Relaxed crystal structures

Rb2Sr(CO3)2 (R-3m), relaxed in r2SCAN:
{"group": "R-3m", "cell": {"a": 5.601, "c": 19.242}, "sites": [["Rb", "6c", 0, 0, 0.2071], ["Sr", "3a", 0, 0, 0], ["C", "6c", 0, 0, 0.413], ["O", "18h", 0.133, 0.867, 0.5868]]}

K2Ca(CO3)2 (R-3m), relaxed in r2SCAN:
{"group": "R-3m", "cell": {"a": 5.381, "c": 17.998}, "sites": [["K", "6c", 0, 0, 0.2088], ["Ca", "3a", 0, 0, 0], ["C", "6c", 0, 0, 0.4125], ["O", "18h", 0.1382, 0.8618, 0.5871]]}

K2Ca(CO3)2 (R-3m), relaxed in HSE06:
{"group": "R-3m", "cell": {"a": 5.386, "c": 18.44}, "sites": [["K", "6c", 0, 0, 0.2095], ["Ca", "3a", 0, 0, 0], ["C", "6c", 0, 0, 0.4111], ["O", "18h", 0.1375, 0.8625, 0.5884]]}

Na2Ca(CO3)2 (R-3), relaxed in r2SCAN:
{"group": "R-3", "cell": {"a": 5.068, "c": 17.71}, "sites": [["Na", "6c", 0, 0, 0.1904], ["Ca", "3a", 0, 0, 0], ["C", "6c", 0, 0, 0.4182], ["O", "18f", 0.2251, 0.9495, 0.5813]]}

Na2Ca(CO3)2 (P1), relaxed in r2SCAN:
{"group": "P1", "cell": {"a": 5.023, "b": 5.011, "c": 6.382, "alpha": 86.25, "beta": 111.94, "gamma": 116.99}, "sites": [["Ca", "1a", 0.166, 0.083, 0.27], ["Na", "1a", 0.8351, 0.9248, 0.6947], ["Na", "1a", 0.2976, 0.6652, -0.0369], ["C", "1a", 0.6594, 0.3433, -0.0141], ["C", "1a", 0.1403, 0.5489, 0.4674], ["O", "1a", 0.3816, 0.182, -0.0019], ["O", "1a", 0.8188, 0.2195, -0.0415], ["O", "1a", 0.7743, 0.6339, -0.0006], ["O", "1a", 0.3528, 0.6167, 0.3767], ["O", "1a", 0.1336, 0.7639, 0.5615], ["O", "1a", -0.0556, 0.2716, 0.46]]}

Na2Sr(CO3)2 (R-3), relaxed in r2SCAN:
{"group": "R-3", "cell": {"a": 5.106, "c": 18.781}, "sites": [["Na", "6c", 0, 0, 0.1846], ["Sr", "3a", 0, 0, 0], ["C", "6c", 0, 0, 0.4232], ["O", "18f", 0.2346, 0.9674, 0.5768]]}

K2Be(CO3)2 (C2), relaxed in r2SCAN:
{"group": "C2", "cell": {"a": 6.794, "b": 5.942, "c": 7.605, "beta": 88.06}, "sites": [["K", "4c", 0.7196, 0.204, 0.319], ["Be", "2a", 0, -0.0463, 0], ["C", "4c", 0.235, 0.1974, 0.1841], ["O", "4c", 0.0674, 0.0928, 0.1712], ["O", "4c", 0.3057, 0.2999, 0.0464], ["O", "4c", 0.319, 0.1977, 0.3297]]}

Na2Be(CO3)2 (C2), relaxed in r2SCAN:
{"group": "C2", "cell": {"a": 6.25, "b": 6.303, "c": 6.52, "beta": 81.19}, "sites": [["Na", "4c", 0.7136, 0.204, 0.3211], ["Be", "2a", 0, -0.0986, 0], ["C", "4c", 0.2289, 0.1289, 0.2014], ["O", "4c", 0.0437, 0.03, 0.2061], ["O", "4c", 0.2812, 0.2629, 0.0527], ["O", "4c", 0.3462, 0.0893, 0.337]]}

Na2Mg(CO3)2 (P-3), relaxed in r2SCAN:
{"group": "P-3", "cell": {"a": 5.032, "c": 5.72}, "sites": [["Mg", "1a", 0, 0, 0], ["Na", "2d", "1/3", "2/3", 0.3202], ["C", "2d", "2/3", "1/3", 0.2053], ["O", "6g", 0.3812, 0.255, 0.2113]]}

K2Sr(CO3)2 (R-3m), relaxed in r2SCAN:
{"group": "R-3m", "cell": {"a": 5.46, "c": 19.042}, "sites": [["K", "6c", 0, 0, 0.2033], ["Sr", "3a", 0, 0, 0], ["C", "6c", 0, 0, 0.4181], ["O", "18h", 0.1363, 0.8637, 0.5818]]}

Na2Sr(CO3)2 (P1), relaxed in r2SCAN:
{"group": "P1", "cell": {"a": 5.143, "b": 5.155, "c": 6.339, "alpha": 91.67, "beta": 112.36, "gamma": 118.52}, "sites": [["Na", "1a", 0, 0, 0], ["Na", "1a", 0.4968, 0.3039, 0.7339], ["Sr", "1a", 0.954, 0.5822, 0.395], ["C", "1a", 0.2794, 0.6334, 0.9675], ["C", "1a", 0.6694, 0.9534, 0.4768], ["O", "1a", 0.0294, 0.4718, 0.0103], ["O", "1a", 0.287, 0.8398, 0.8567], ["O", "1a", 0.4798, 0.0638, 0.4086], ["O", "1a", 0.5163, 0.5811, 0.0322], ["O", "1a", 0.5742, 0.7052, 0.542], ["O", "1a", 0.9552, 0.0987, 0.4782]]}

Na2Sr(CO3)2 (R3), relaxed in r2SCAN:
{"group": "R3", "cell": {"a": 5.131, "c": 18.334}, "sites": [["Na", "3a", 0, 0, 0], ["Na", "3a", 0, 0, 0.4284], ["Sr", "3a", 0, 0, 0.1992], ["C", "3a", 0, 0, 0.5823], ["C", "3a", 0, 0, 0.7593], ["O", "9b", 0.0449, 0.5405, 0.247], ["O", "9b", 0.0476, 0.4808, 0.4256]]}
